Relaxed surfaces of Zr2I7Rb3 (P2/m)

Miller indices refer to the conventional cell with roughly a = 7.0 Å, b = 7.4 Å, c = 36.6 Å, beta = 90.7°. A slab's termination, or an adsorbate's site, needn't be the most stable one. Unless it was free, the lattice is the bulk crystal's, which may come from another functional.

A (001) slab (28 I, 12 Rb and 8 Zr atoms), relaxed in r2SCAN+rVV10:
48
Lattice="7.044 0 0 0 7.4195 0 0 0 49.5239" pbc="T T F"
I 5.729 0 7.932
I 5.731 3.71 7.934
I 2.225 1.855 8.512
I 2.225 5.564 8.512
Zr 5.011 1.854 10.096
Zr 5.011 5.566 10.096
Zr 0.56 0 10.166
Zr 0.565 3.71 10.168
I 3.337 0 11.754
I 3.363 3.71 11.765
I 6.889 1.862 12.327
I 6.889 5.558 12.327
Rb 1.612 0 15.615
Rb 5.109 3.71 15.604
I 5.127 0 15.668
I 1.597 3.71 15.662
I 1.594 0 19.262
Rb 5.116 0 19.294
Rb 1.589 3.71 19.292
I 5.112 3.71 19.257
Rb 1.58 0 22.925
I 5.102 0 22.944
I 1.579 3.71 22.944
Rb 5.101 3.71 22.923
I 1.566 0 26.579
Rb 5.088 0 26.599
Rb 1.567 3.71 26.601
I 5.089 3.71 26.579
Rb 1.551 0 30.23
Rb 5.078 3.71 30.232
I 5.073 0 30.262
I 1.556 3.71 30.267
I 1.541 0 33.856
Rb 5.056 0 33.908
Rb 1.559 3.71 33.92
I 5.071 3.71 33.862
I 6.823 1.862 37.197
I 6.823 5.558 37.197
I 3.33 0 37.77
I 3.305 3.71 37.759
Zr 6.108 0 39.358
Zr 1.656 1.854 39.428
Zr 6.103 3.71 39.356
Zr 1.656 5.566 39.428
I 4.443 1.855 41.012
I 4.443 5.564 41.012
I 0.939 0 41.591
I 0.937 3.71 41.59

A (10-2) slab (56 I, 24 Rb and 16 Zr atoms), relaxed in r2SCAN+rVV10:
96
Lattice="7.4195 0 0 0 39.1985 0 0 0 32.1815" pbc="T T F"
Rb 3.71 26.543 8.341
I 0 26.599 8.307
I 1.853 33.803 8.962
I 5.567 33.803 8.962
I 3.71 23.096 9.305
Rb 0 23.134 9.35
I 0 2.848 10.049
I 3.71 3.168 10.099
I 0 19.628 10.354
Rb 3.71 19.632 10.405
Zr 0 33.374 11.163
Zr 3.71 33.37 11.154
Rb 0 16.147 11.447
I 3.71 16.134 11.411
Rb 0 27.716 11.718
I 3.71 27.768 11.703
I 3.71 36.089 12.05
I 0 36.091 12.052
Zr 1.86 2.632 12.277
Zr 5.56 2.632 12.277
I 1.861 31.513 12.429
I 5.559 31.513 12.429
I 0 12.63 12.456
Rb 3.71 12.648 12.505
I 0 24.263 12.799
Rb 3.71 24.263 12.771
I 1.857 5.365 13.143
I 5.563 5.365 13.143
Zr 1.855 34.298 13.511
Zr 5.565 34.298 13.511
I 0 0.786 13.581
I 3.71 0.797 13.576
Rb 0 9.196 13.63
I 3.71 9.183 13.589
Rb 0 20.762 13.822
I 3.71 20.769 13.845
Zr 0 3.58 14.609
Zr 3.71 3.596 14.622
I 0 17.278 14.891
Rb 3.71 17.258 14.879
I 0 28.874 15.158
Rb 3.71 28.939 15.164
I 1.856 36.691 15.487
I 5.563 36.691 15.487
I 0 33.209 15.597
I 3.71 33.189 15.585
Rb 0 13.781 15.918
I 3.71 13.755 15.959
I 3.71 25.444 16.223
Rb 0 25.417 16.264
I 0 5.99 16.585
I 3.71 6.009 16.597
I 1.856 2.508 16.695
I 5.563 2.508 16.695
I 0 10.324 17.023
Rb 3.71 10.259 17.018
I 0 21.921 17.291
Rb 3.71 21.941 17.302
Zr 0 35.619 17.572
Zr 3.71 35.603 17.56
I 3.71 18.43 18.336
Rb 0 18.436 18.359
Rb 0 30.002 18.552
I 3.71 30.015 18.593
I 0 38.413 18.601
I 3.71 38.401 18.605
Zr 1.855 4.901 18.671
Zr 5.565 4.901 18.671
I 1.857 33.834 19.038
I 5.563 33.834 19.038
I 0 14.935 19.383
Rb 3.71 14.936 19.41
I 0 26.569 19.725
Rb 3.71 26.551 19.676
I 1.861 7.686 19.753
I 5.559 7.686 19.753
Zr 1.86 36.566 19.905
Zr 5.56 36.566 19.905
I 0 3.107 20.13
I 3.71 3.109 20.132
I 3.71 11.43 20.478
Rb 0 11.482 20.464
Rb 0 23.052 20.735
I 3.71 23.064 20.771
Zr 0 5.824 21.019
Zr 3.71 5.828 21.027
I 0 19.571 21.828
Rb 3.71 19.567 21.776
I 3.71 36.03 22.082
I 0 36.351 22.133
Rb 0 16.065 22.831
I 3.71 16.102 22.876
I 1.853 5.396 23.22
I 5.567 5.396 23.22
Rb 3.71 12.656 23.841
I 0 12.6 23.874

A (101) slab (56 I, 24 Rb and 16 Zr atoms), relaxed in r2SCAN+rVV10 with the first 36 atoms held:
96
Lattice="7.4195 0 0 0 37.4643 0 0 0 29.8639" pbc="T T F"
I 0 34.283 12.499
I 3.71 34.282 12.496
Zr 0 2.201 12.746
Zr 3.71 2.202 12.752
I 0 15.207 12.847
Rb 3.71 15.185 12.842
Zr 1.854 32.025 12.771
Zr 5.565 32.025 12.771
Rb 0 18.789 13.568
I 3.71 18.769 13.566
I 1.855 0.246 14.053
I 5.564 0.246 14.053
I 0 30.069 14.084
I 3.71 30.063 14.057
Rb 3.71 22.348 14.29
I 0 22.381 14.291
Rb 0 7.322 14.861
I 3.71 7.374 14.854
I 3.71 25.905 15.009
Rb 0 25.957 15.003
I 0 10.898 15.573
Rb 3.71 10.931 15.574
I 0 3.21 15.78
I 3.71 3.216 15.807
I 1.855 33.032 15.811
I 5.564 33.032 15.811
Rb 0 14.49 16.295
I 3.71 14.509 16.298
I 0 18.072 17.017
Rb 3.71 18.093 17.022
Zr 1.854 1.253 17.093
Zr 5.565 1.253 17.093
Zr 0 31.078 17.118
Zr 3.71 31.077 17.112
I 0 36.46 17.365
I 3.71 36.461 17.368
I 3.71 8.803 7.736
Rb 0 8.802 7.827
I 0 12.37 8.434
I 0 4.095 8.543
Rb 3.71 12.349 8.476
I 1.853 34.054 8.7
I 5.566 34.054 8.7
I 3.71 4.395 8.816
Rb 0 15.914 9.292
I 3.71 15.923 9.256
I 0 19.49 9.976
Rb 3.71 19.483 10.017
Zr 1.865 2.668 10.275
Zr 5.555 2.668 10.275
Zr 0 32.466 10.292
Zr 3.71 32.47 10.289
I 0 0.406 10.374
I 3.71 0.413 10.366
I 1.86 30.215 10.404
I 5.56 30.215 10.404
Rb 0 23.045 10.738
I 3.71 23.074 10.695
Rb 3.71 8.002 11.234
I 0 8.038 11.308
I 0 26.591 11.44
Rb 3.71 26.585 11.528
Rb 0 11.626 12.003
I 3.71 11.597 12.014
I 1.862 4.475 12.501
I 5.557 4.475 12.501
I 1.862 28.803 17.363
I 5.557 28.803 17.363
I 3.71 21.682 17.85
Rb 0 21.653 17.861
Rb 3.71 6.694 18.336
I 0 6.688 18.424
I 0 25.241 18.556
Rb 3.71 25.277 18.63
Rb 0 10.234 19.126
I 3.71 10.205 19.169
I 1.86 3.064 19.459
I 5.56 3.064 19.459
I 0 32.872 19.49
I 3.71 32.866 19.498
Zr 0 0.813 19.572
Zr 3.71 0.809 19.574
Zr 1.865 30.61 19.589
Zr 5.555 30.61 19.589
Rb 3.71 13.796 19.847
I 0 13.789 19.888
Rb 0 17.365 20.572
I 3.71 17.355 20.608
I 3.71 28.883 21.048
I 1.853 36.69 21.164
I 5.566 36.69 21.164
I 0 29.184 21.321
I 0 20.909 21.43
Rb 3.71 20.929 21.388
Rb 0 24.476 22.037
I 3.71 24.476 22.128

A (10-1) slab (56 I, 24 Rb and 16 Zr atoms), relaxed in r2SCAN+rVV10:
96
Lattice="7.4195 0 0 0 37.3225 0 0 0 32.1104" pbc="T T F"
I 3.71 5.189 7.829
I 0 5.264 7.848
I 0 28.541 9.212
Rb 3.71 28.464 9.234
I 3.71 24.927 9.751
Rb 0 24.963 9.792
Zr 1.851 4.494 9.953
Zr 5.569 4.494 9.953
I 0 21.366 10.357
Rb 3.71 21.36 10.4
I 0 2.468 10.943
I 3.71 2.473 10.95
I 1.853 35.733 10.931
I 5.567 35.733 10.931
Rb 0 17.784 10.999
I 3.71 17.783 10.968
I 1.857 7.062 11.227
I 5.562 7.062 11.227
I 0 14.186 11.567
Rb 3.71 14.207 11.609
I 3.71 10.664 12.247
Rb 0 10.64 12.285
Zr 0 5.078 12.405
Zr 3.71 5.086 12.409
Rb 0 29.16 12.748
I 3.71 29.206 12.732
Zr 0 34.87 13.008
Zr 3.71 34.867 12.999
Rb 3.71 25.603 13.344
I 0 25.599 13.363
Rb 0 22.011 13.946
I 1.859 32.809 13.918
I 5.56 32.809 13.918
I 3.71 22.013 13.964
I 1.857 3.71 14.296
I 5.563 3.71 14.296
I 0 0.05 14.376
I 3.71 0.048 14.372
I 0 18.432 14.567
Rb 3.71 18.415 14.557
I 0 7.152 14.741
I 3.71 7.175 14.759
Rb 0 14.845 15.151
I 3.71 14.818 15.188
Zr 1.855 35.353 15.484
Zr 5.564 35.353 15.484
Rb 3.71 11.22 15.784
I 0 11.283 15.807
I 0 29.815 16.304
Rb 3.71 29.878 16.326
Zr 1.855 5.744 16.626
Zr 5.564 5.744 16.626
I 3.71 26.28 16.922
Rb 0 26.253 16.959
I 0 33.946 17.369
I 3.71 33.923 17.351
I 0 22.666 17.543
Rb 3.71 22.683 17.554
I 0 3.725 17.734
I 3.71 3.728 17.738
I 1.857 0.065 17.815
I 5.563 0.065 17.815
I 3.71 19.085 18.146
I 1.859 8.288 18.192
I 5.56 8.288 18.192
Rb 0 19.087 18.165
I 0 15.498 18.748
Rb 3.71 15.495 18.767
Zr 0 6.228 19.102
Zr 3.71 6.231 19.111
Rb 0 11.938 19.362
I 3.71 11.891 19.379
Zr 0 36.02 19.705
Zr 3.71 36.012 19.701
Rb 0 30.458 19.826
I 3.71 30.434 19.863
I 0 26.912 20.543
Rb 3.71 26.891 20.501
I 1.857 34.036 20.883
I 5.562 34.036 20.883
Rb 0 23.314 21.111
I 3.71 23.315 21.142
I 0 1.308 21.167
I 3.71 1.302 21.16
I 1.853 5.365 21.18
I 5.567 5.365 21.18
Rb 3.71 19.738 21.71
I 0 19.732 21.754
Zr 1.851 36.604 22.157
Zr 5.569 36.604 22.157
Rb 0 16.135 22.319
I 3.71 16.171 22.359
I 0 12.556 22.898
Rb 3.71 12.634 22.877
I 0 35.834 24.262
I 3.71 35.908 24.281

A (011) slab (56 I, 24 Rb and 16 Zr atoms), relaxed in r2SCAN+rVV10 with the first 34 atoms held:
96
Lattice="7.044 0 0 0.3763 37.4641 0 0 0 30.4336" pbc="T T F"
Zr 6.515 5.17 12.65
I 7.232 32.748 12.748
I 1.949 21.983 13.038
Rb 5.471 22.004 13.033
I 1.353 2.988 13.091
I 6.068 37.415 13.705
Rb 1.949 18.399 13.762
I 5.471 18.42 13.758
I 0.188 7.655 14.047
Zr 0.905 35.232 14.146
Zr 2.067 5.471 14.481
I 1.95 14.806 14.488
Rb 5.472 14.841 14.481
I 3.679 33.674 14.46
I 4.847 3.913 14.797
Rb 1.961 11.227 15.211
I 5.473 11.285 15.199
I 5.479 29.848 15.233
Rb 1.964 29.902 15.223
I 2.573 37.224 15.636
I 1.954 26.328 15.945
Zr 5.354 35.666 15.95
I 3.716 7.474 15.969
Rb 5.476 26.295 15.951
Zr 6.51 5.907 16.286
I 7.232 33.485 16.398
I 1.35 3.724 16.727
Rb 1.95 22.737 16.67
I 5.472 22.718 16.674
I 5.694 0.684 17.341
Rb 5.47 19.135 17.398
I 1.948 19.155 17.394
I 0.188 8.387 17.67
Zr 0.911 35.965 17.782
I 5.345 28.459 8.065
I 2.771 35.424 8.131
Rb 1.83 28.403 8.155
I 3.916 5.675 8.47
I 1.891 24.85 8.737
Rb 5.413 24.887 8.788
I 7.177 32.292 8.752
I 1.269 2.556 9.069
Zr 5.259 34.276 9.233
I 5.447 21.284 9.433
Rb 1.925 21.281 9.466
Zr 6.402 4.534 9.583
I 6.282 36.768 10.039
I 1.932 17.709 10.153
Rb 5.454 17.703 10.191
I 0.38 7.025 10.39
Zr 0.947 34.487 10.558
Zr 2.094 4.737 10.901
Rb 1.929 14.148 10.91
I 5.451 14.107 10.872
I 3.611 32.696 10.877
I 4.732 2.961 11.213
I 1.92 10.616 11.63
Rb 5.418 29.201 11.618
Rb 5.433 10.558 11.661
I 1.89 29.101 11.671
I 2.647 36.514 11.929
I 3.814 6.745 12.281
Zr 5.348 34.948 12.278
Rb 1.924 25.547 12.354
I 5.446 25.612 12.352
I 5.453 15.546 18.075
Rb 1.931 15.584 18.078
Zr 2.08 6.19 18.154
I 3.633 34.389 18.153
I 4.785 4.633 18.506
I 1.917 12.022 18.739
Rb 5.445 11.983 18.774
I 1.87 30.509 18.809
Rb 5.383 30.541 18.766
I 2.319 0.712 19.218
Rb 1.904 26.97 19.527
Zr 5.335 36.405 19.538
I 3.864 8.437 19.566
I 5.425 26.998 19.566
Zr 6.498 6.654 19.883
I 7.051 34.114 20.036
Rb 5.442 23.4 20.248
I 1.92 23.398 20.285
I 1.152 4.365 20.394
Zr 1.027 36.607 20.85
Rb 1.921 19.816 20.972
I 5.442 19.811 21.008
Zr 2.21 6.846 21.192
I 5.788 1.124 21.365
I 0.303 8.823 21.731
I 1.9 16.231 21.701
Rb 5.422 16.199 21.656
I 3.514 35.471 21.965
I 4.687 5.699 22.31
I 5.373 12.6 22.332
Rb 1.856 12.656 22.254

A (010) slab (56 I, 24 Rb and 16 Zr atoms), relaxed in r2SCAN+rVV10 with the first 42 atoms held:
96
Lattice="7.044 0 0 0.3763 36.7221 0 0 0 30.7468" pbc="T T F"
I 1.353 1.549 13.515
Zr 6.515 3.776 13.515
I 3.741 5.366 13.515
Rb 5.456 9.214 13.515
I 1.942 9.269 13.515
Rb 1.944 12.894 13.515
I 5.466 12.86 13.515
I 1.948 16.544 13.515
Rb 5.47 16.524 13.515
Rb 1.95 20.198 13.515
I 5.472 20.178 13.515
Rb 5.476 23.828 13.515
I 1.954 23.862 13.515
Rb 1.964 27.508 13.515
I 5.479 27.453 13.515
I 3.679 31.356 13.515
Zr 0.905 32.946 13.515
I 6.068 35.173 13.515
I 4.847 2.119 15.371
Zr 2.067 3.708 15.37
I 0.188 5.935 15.377
I 7.232 30.787 15.377
Zr 5.354 33.014 15.37
I 2.573 34.604 15.371
I 1.35 1.551 17.225
Zr 6.51 3.778 17.225
I 3.716 5.377 17.225
Rb 1.961 9.205 17.225
I 5.473 9.264 17.225
I 1.95 12.856 17.225
Rb 5.472 12.892 17.225
Rb 1.949 16.522 17.225
I 5.471 16.544 17.225
I 1.949 20.178 17.225
Rb 5.471 20.2 17.225
Rb 1.948 23.83 17.225
I 5.471 23.866 17.225
I 1.947 27.458 17.225
Rb 5.459 27.517 17.225
I 3.704 31.345 17.225
Zr 0.911 32.944 17.225
I 6.07 35.171 17.225
I 0.273 5.608 7.649
I 4.67 2.414 7.654
Zr 2.177 3.745 8.517
I 3.551 31.59 9.548
I 6.179 34.794 9.474
I 1.146 1.46 9.794
I 3.823 5.618 9.82
I 1.955 12.887 9.829
I 5.457 16.556 9.838
I 1.912 20.175 9.839
I 5.395 23.836 9.834
Zr 6.488 3.804 9.853
Rb 1.973 9.268 9.898
I 5.5 9.314 9.856
Rb 5.477 12.922 9.88
Rb 1.935 16.536 9.878
Rb 5.434 20.195 9.877
Rb 1.874 23.818 9.878
I 1.807 27.419 9.876
Rb 5.319 27.456 9.91
Zr 1.046 32.956 10.373
I 4.781 2.083 11.593
Zr 2.079 3.687 11.634
I 0.198 5.942 11.655
I 7.08 30.689 11.676
Zr 5.356 33.025 11.704
I 2.704 34.819 11.668
Zr 2.07 3.699 19.035
I 0.345 6.026 19.044
I 4.721 1.912 19.075
I 7.22 30.786 19.081
Zr 5.338 33.04 19.111
I 2.639 34.64 19.143
Zr 6.398 3.759 20.369
Rb 5.365 9.18 20.823
Rb 1.955 27.376 20.831
I 1.856 9.267 20.879
I 5.422 12.831 20.902
Rb 1.9 12.866 20.864
I 1.926 16.51 20.901
Rb 5.448 16.483 20.863
Rb 1.939 20.14 20.862
I 5.461 20.135 20.9
I 1.949 23.783 20.909
Rb 5.471 23.776 20.859
I 5.482 27.396 20.879
I 3.56 31.116 20.932
Zr 0.929 32.931 20.89
I 6.273 35.274 20.945
I 3.932 5.167 21.198
I 1.272 1.934 21.279
Zr 5.218 32.995 22.215
I 7.131 31.168 23.116
I 2.745 34.349 23.08

A (12-1) slab (112 I, 48 Rb and 32 Zr atoms), relaxed in r2SCAN+rVV10 with the first 68 atoms held:
192
Lattice="15.9224 0 0 -5.8996 36.8533 0 0 0 28.8874" pbc="T T F"
I 0.337 16.823 12.144
Rb 8.297 16.804 12.146
Zr 1.098 33.378 12.446
Zr 9.058 33.378 12.445
Rb 0.338 13.185 12.451
I 8.294 13.153 12.457
Zr 1.256 4.062 12.738
Zr 9.222 4.06 12.736
Rb 8.285 9.521 12.769
I 0.339 9.569 12.757
Rb 5.195 27.886 12.848
I -2.781 27.837 12.86
Zr -3.698 33.345 12.879
Zr 4.258 33.347 12.881
Zr 4.422 4.029 13.172
Zr 12.382 4.028 13.171
Rb -2.78 24.222 13.165
I 5.186 24.254 13.16
I -2.779 20.583 13.473
Rb 5.183 20.603 13.471
I -1.363 35.071 13.602
I 6.599 35.071 13.603
I -5.366 35.638 13.566
I 2.593 35.64 13.567
I 2.756 6.321 13.85
Rb 13.143 16.94 13.781
I 5.181 16.962 13.78
I 6.768 5.753 13.889
I 14.706 5.765 13.9
I 10.724 6.322 13.862
Rb 5.178 13.325 14.089
I 13.144 13.288 14.09
Rb 13.154 9.649 14.392
I 5.175 9.713 14.396
I 2.072 27.97 14.491
Rb 10.016 28.035 14.495
Rb 2.07 24.359 14.798
I 10.026 24.396 14.798
I -3.476 31.362 15.025
I 4.492 31.363 15.038
I 0.48 31.93 14.998
I 8.464 31.918 14.987
I 2.067 20.722 15.108
Rb 10.027 20.744 15.106
I 4.654 2.044 15.32
I 12.613 2.046 15.321
I 0.649 2.612 15.285
I 8.611 2.613 15.286
Rb 2.065 17.08 15.417
I 10.027 17.1 15.415
I 2.061 13.43 15.727
Rb 10.027 13.462 15.722
Zr -5.135 33.655 15.716
Zr 2.826 33.655 15.715
Zr 2.989 4.337 16.006
Zr 10.946 4.339 16.009
Rb 2.052 9.797 16.039
I 10.028 9.846 16.027
I 6.909 28.114 16.131
Rb -1.037 28.163 16.119
Zr 5.992 33.622 16.149
Zr -1.974 33.624 16.152
Zr 6.15 4.305 16.442
Zr 14.112 4.305 16.443
I -1.046 24.53 16.431
Rb 6.91 24.498 16.436
Rb -1.049 20.88 16.741
I 6.911 20.86 16.743
I -1.118 27.294 7.964
Rb 6.702 27.455 8.093
I 6.829 23.86 8.193
I 0.967 31.188 8.206
I 8.914 31.17 8.184
I -3.039 31.776 8.224
I 4.96 31.827 8.166
Rb -1.187 23.774 8.291
I 1.127 1.866 8.483
I 9.085 1.902 8.482
I 5.108 2.514 8.489
I 13.066 2.484 8.497
I -1.131 20.147 8.515
Rb 6.766 20.222 8.597
I 6.765 16.597 8.848
Rb -1.273 16.577 8.916
I -1.225 12.967 9.145
Rb 6.685 12.99 9.221
I 6.746 9.434 9.51
Rb -1.374 9.496 9.647
Rb -4.187 27.646 9.575
Zr -0.598 33.086 9.573
Zr 7.353 33.096 9.565
I 3.643 27.604 9.662
Zr 2.552 33.052 9.747
Zr 10.498 33.047 9.752
Zr -0.436 3.772 9.866
Zr 7.527 3.807 9.867
Rb 3.684 23.989 9.897
I 11.59 23.99 9.893
Zr 2.706 3.733 10.04
Zr 10.674 3.752 10.051
I 3.632 20.349 10.203
Rb 11.66 20.354 10.217
I -3.084 34.908 10.239
I 4.887 34.919 10.243
I 0.949 35.405 10.189
I 8.904 35.405 10.19
I 13.039 5.608 10.527
I 1.115 6.1 10.473
I 9.08 6.106 10.489
Rb 3.624 16.726 10.544
I 11.519 16.724 10.532
I 5.026 5.615 10.556
I 3.533 13.094 10.832
Rb 11.546 13.122 10.872
Rb 0.414 27.73 11.127
Rb 3.675 9.517 11.199
I 11.48 9.525 11.204
I 8.444 27.736 11.182
I 0.457 24.092 11.516
Rb 8.396 24.098 11.472
Rb 0.422 20.464 11.785
I 8.41 20.46 11.804
I 2.748 31.057 11.769
I 10.719 31.059 11.789
I -1.276 31.528 11.806
I 6.668 31.537 11.801
I 2.915 1.744 12.069
I 10.876 1.743 12.066
I 6.832 2.232 12.09
I 14.789 2.224 12.104
I 0.416 35.452 16.797
I 8.381 35.46 16.783
I -3.628 35.941 16.821
I 4.333 35.94 16.818
I 0.58 6.146 17.086
I 8.523 6.156 17.082
I 4.5 6.627 17.119
I 12.451 6.624 17.099
I -1.163 17.224 17.084
Rb 6.825 17.22 17.102
Rb -1.148 13.586 17.416
I 6.79 13.592 17.372
I -1.197 9.948 17.706
I -4.233 28.158 17.684
Rb 3.573 28.166 17.689
Rb 6.833 9.953 17.76
Rb 11.624 24.561 18.016
I 3.715 24.589 18.055
Rb 3.623 20.958 18.344
I 2.222 32.069 18.332
I 11.651 20.96 18.355
I -1.833 31.578 18.398
I 6.133 31.584 18.415
I 10.131 32.076 18.36
I 2.36 2.764 18.644
I 10.332 2.776 18.648
I 6.299 2.279 18.699
I 14.266 2.279 18.698
I 3.616 17.334 18.684
Rb 11.511 17.33 18.671
Zr -3.426 33.932 18.837
Zr 4.542 33.951 18.848
Rb 3.564 13.695 18.99
I 11.58 13.693 18.994
Zr -0.279 33.876 19.021
Zr 7.683 33.912 19.022
Zr 4.695 4.631 19.14
Zr 12.672 4.637 19.136
I 3.605 10.08 19.225
Rb 8.622 28.188 19.241
Zr -0.106 4.587 19.322
Zr 7.845 4.598 19.315
Rb 11.434 10.037 19.312
I 0.502 28.249 19.377
Rb 0.562 24.693 19.666
I 8.473 24.717 19.742
I 0.483 21.087 20.039
Rb 8.52 21.107 19.971
Rb 0.482 17.461 20.29
I 8.379 17.536 20.373
I 2.14 35.17 20.398
I 10.104 35.199 20.39
I -1.838 35.781 20.406
I 6.12 35.818 20.405
Rb 8.435 13.909 20.597
I 2.288 5.856 20.722
I 10.287 5.908 20.663
I 6.28 6.496 20.682
I 14.256 6.514 20.704
I 0.418 13.823 20.694
Rb 0.546 10.229 20.795
I 8.365 10.389 20.923

A (100) slab (56 I, 24 Rb and 16 Zr atoms), relaxed in r2SCAN+rVV10 with the first 48 atoms held:
96
Lattice="7.4195 0 0 0 36.724 0 0 0 32.0077" pbc="T T F"
I 0 35.089 12.973
I 3.71 35.087 12.971
Rb 0 9.125 13.318
I 3.71 9.175 13.302
I 0 12.771 13.346
Rb 3.71 12.804 13.34
Rb 0 16.435 13.38
I 3.71 16.455 13.379
I 0 20.089 13.415
Rb 3.71 20.111 13.416
Rb 0 23.739 13.448
I 3.71 23.776 13.454
I 0 27.364 13.483
Rb 3.71 27.427 13.503
Zr 1.854 32.923 13.665
Zr 5.565 32.923 13.665
I 1.855 2.024 13.855
I 5.564 2.024 13.855
I 0 5.259 14.994
I 3.71 5.27 15.019
I 0 31.248 15.323
I 3.71 31.237 15.297
I 1.855 34.484 16.461
I 5.564 34.484 16.461
Zr 1.854 3.584 16.651
Zr 5.565 3.584 16.651
I 0 9.144 16.833
Rb 3.71 9.08 16.813
I 3.71 12.731 16.862
Rb 0 12.769 16.868
I 0 16.418 16.902
Rb 3.71 16.397 16.9
Rb 0 20.073 16.937
I 3.71 20.053 16.938
I 0 23.736 16.971
Rb 3.71 23.704 16.976
I 3.71 27.332 17.014
Rb 0 27.382 16.998
I 0 1.419 17.343
I 3.71 1.42 17.346
Zr 0 32.809 18.112
Zr 3.71 32.808 18.107
I 1.862 5.792 18.553
I 5.558 5.792 18.553
I 1.862 30.643 18.807
I 5.558 30.643 18.807
Zr 0 3.626 19.248
Zr 3.71 3.628 19.253
I 3.71 4.788 7.816
I 0 4.923 7.888
I 1.853 34.151 9.286
I 5.566 34.151 9.286
Zr 1.848 3.68 9.757
Zr 5.572 3.68 9.757
I 0 1.491 10.289
I 3.71 1.494 10.3
Zr 0 32.891 11.146
Zr 3.71 32.894 11.143
I 1.858 5.917 11.549
I 5.561 5.917 11.549
I 1.859 30.7 11.68
I 5.56 30.7 11.68
Zr 0 3.73 12.28
Zr 3.71 3.736 12.282
I 0 35.042 20.089
I 3.71 35.038 20.093
I 3.71 9.105 20.471
Rb 0 9.185 20.462
I 0 12.797 20.512
Rb 3.71 12.787 20.513
I 3.71 16.442 20.549
Rb 0 16.453 20.562
I 0 20.096 20.586
Rb 3.71 20.112 20.598
Rb 0 23.754 20.628
I 3.71 23.774 20.616
I 0 27.392 20.626
Zr 1.865 32.848 20.63
Zr 5.554 32.848 20.63
Rb 3.71 27.446 20.685
I 1.853 2.402 21.123
I 5.566 2.402 21.123
I 3.71 31.452 22.406
I 0 31.776 22.602
Rb 3.71 9.27 24.042
I 0 9.182 24.055
Rb 0 12.813 24.132
I 3.71 12.838 24.172
I 0 16.454 24.214
Rb 3.71 16.477 24.166
Rb 0 20.106 24.205
I 3.71 20.105 24.247
Rb 3.71 23.763 24.237
Rb 0 27.367 24.185
I 0 23.746 24.282
I 3.71 27.377 24.274

A (011) slab (56 I, 24 Rb and 16 Zr atoms), relaxed in r2SCAN+rVV10 with the first 44 atoms held:
96
Lattice="7.044 0 0 0.3763 37.4641 0 0 0 31.9517" pbc="T T F"
Zr 6.51 5.907 12.651
I 7.232 33.485 12.764
Rb 1.95 22.737 13.036
I 5.472 22.718 13.04
I 1.35 3.724 13.092
I 5.694 0.684 13.707
Rb 5.47 19.135 13.763
I 1.948 19.155 13.759
I 0.188 8.387 14.035
Zr 0.911 35.965 14.148
Zr 2.067 6.206 14.484
I 5.466 15.544 14.489
Rb 1.944 15.577 14.482
I 3.704 34.398 14.464
I 4.847 4.648 14.798
I 1.942 12.024 15.2
Rb 5.456 11.971 15.211
I 1.947 30.588 15.234
Rb 5.459 30.646 15.223
I 2.197 0.495 15.637
I 5.471 27.066 15.946
I 3.741 8.198 15.973
Rb 1.948 27.031 15.953
Zr 5.354 36.401 15.953
Zr 6.515 6.64 16.288
I 7.232 34.217 16.386
I 1.353 4.457 16.729
I 1.949 23.452 16.676
Rb 5.471 23.474 16.672
I 5.691 1.42 17.343
Rb 1.949 19.868 17.4
I 5.471 19.89 17.396
I 0.188 9.125 17.686
Zr 0.905 36.702 17.784
Zr 2.067 6.94 18.119
I 1.95 16.275 18.126
Rb 5.472 16.311 18.119
I 3.679 35.144 18.099
I 4.847 5.383 18.435
Rb 1.961 12.696 18.849
I 5.473 12.754 18.837
I 5.479 31.318 18.872
Rb 1.964 31.371 18.861
I 2.197 1.23 19.274
I 1.954 29.285 8.102
Rb 5.476 29.178 8.185
I 5.476 25.622 8.745
Rb 1.954 25.691 8.804
I 1.948 22.067 9.434
Rb 5.47 22.052 9.47
I 6.157 37.07 9.813
I 0.247 7.329 10.157
Rb 1.945 18.481 10.191
I 5.468 18.472 10.154
I 3.538 33.893 10.474
I 4.692 4.134 10.81
I 1.948 14.877 10.871
Rb 5.47 14.911 10.913
Zr 1.055 35.449 10.995
Zr 2.191 5.69 11.325
I 5.483 11.362 11.607
Rb 2.026 30.015 11.64
Rb 1.955 11.331 11.654
I 5.537 29.912 11.682
I 2.34 0.012 11.975
I 3.833 7.727 12.32
Zr 5.386 35.696 12.335
Rb 5.497 26.323 12.356
I 1.976 26.376 12.363
Rb 5.473 27.754 19.51
I 1.951 27.806 19.561
Zr 5.313 37.162 19.603
I 3.782 8.98 19.652
Zr 6.493 7.407 19.95
I 7.203 34.959 20.057
Rb 1.94 24.203 20.231
I 5.462 24.185 20.27
I 1.357 5.207 20.387
I 5.847 2.259 20.919
I 1.925 20.633 20.987
Rb 5.447 20.595 20.96
I 0.375 9.968 21.269
Zr 0.894 37.437 21.379
Zr 2.086 7.678 21.718
Rb 1.901 17.048 21.678
I 5.423 17.016 21.721
I 3.544 35.655 21.795
I 4.726 5.916 22.14
Rb 5.375 13.422 22.373
I 1.867 13.516 22.41
Zr 4.809 0.31 22.652
Zr 6.396 8.009 23.006
I 2.349 1.858 23.175
I 3.941 9.549 23.56
I 7.119 36.227 23.95
I 1.273 6.422 24.271
